Relaxed crystal structures

BaCeO3 (R-3c), relaxed in r2SCANh:
{"group": "R-3c", "cell": {"a": 6.251, "c": 15.101}, "sites": [["Ba", "6a", 0, 0, 0.25], ["Ce", "6b", 0, 0, 0], ["O", "18e", 0.4306, 0, 0.25]]}

AcGaO3 (R-3c), relaxed in r2SCANh:
{"group": "R-3c", "cell": {"a": 5.579, "c": 13.603}, "sites": [["Ac", "6a", 0, 0, 0.25], ["Ga", "6b", 0, 0, 0], ["O", "18e", 0.4691, 0, 0.25]]}

KPaO3 (R-3c), relaxed in r2SCANh:
{"group": "R-3c", "cell": {"a": 6.138, "c": 15.026}, "sites": [["K", "6a", 0, 0, 0.25], ["Pa", "6b", 0, 0, 0], ["O", "18e", 0.4761, 0, 0.25]]}

NaTaO3 (R-3c), relaxed in r2SCANh:
{"group": "R-3c", "cell": {"a": 5.478, "c": 13.552}, "sites": [["Na", "6a", 0, 0, 0.25], ["Ta", "6b", 0, 0, 0], ["O", "18e", 0.4354, 0, 0.25]]}

LiTaO3 (R-3c), relaxed in r2SCANh:
{"group": "R-3c", "cell": {"a": 5.167, "c": 13.662}, "sites": [["Li", "6a", 0, 0, 0.25], ["Ta", "6b", 0, 0, 0], ["O", "18e", 0.379, 0, 0.25]]}

AcScO3 (R-3c), relaxed in r2SCANh:
{"group": "R-3c", "cell": {"a": 5.832, "c": 14.043}, "sites": [["Ac", "6a", 0, 0, 0.25], ["Sc", "6b", 0, 0, 0], ["O", "18e", 0.4288, 0, 0.25]]}

CaTiO3 (R-3c), relaxed in r2SCANh:
{"group": "R-3c", "cell": {"a": 5.413, "c": 13.149}, "sites": [["Ca", "6a", 0, 0, 0.25], ["Ti", "6b", 0, 0, 0], ["O", "18e", 0.4321, 0, 0.25]]}
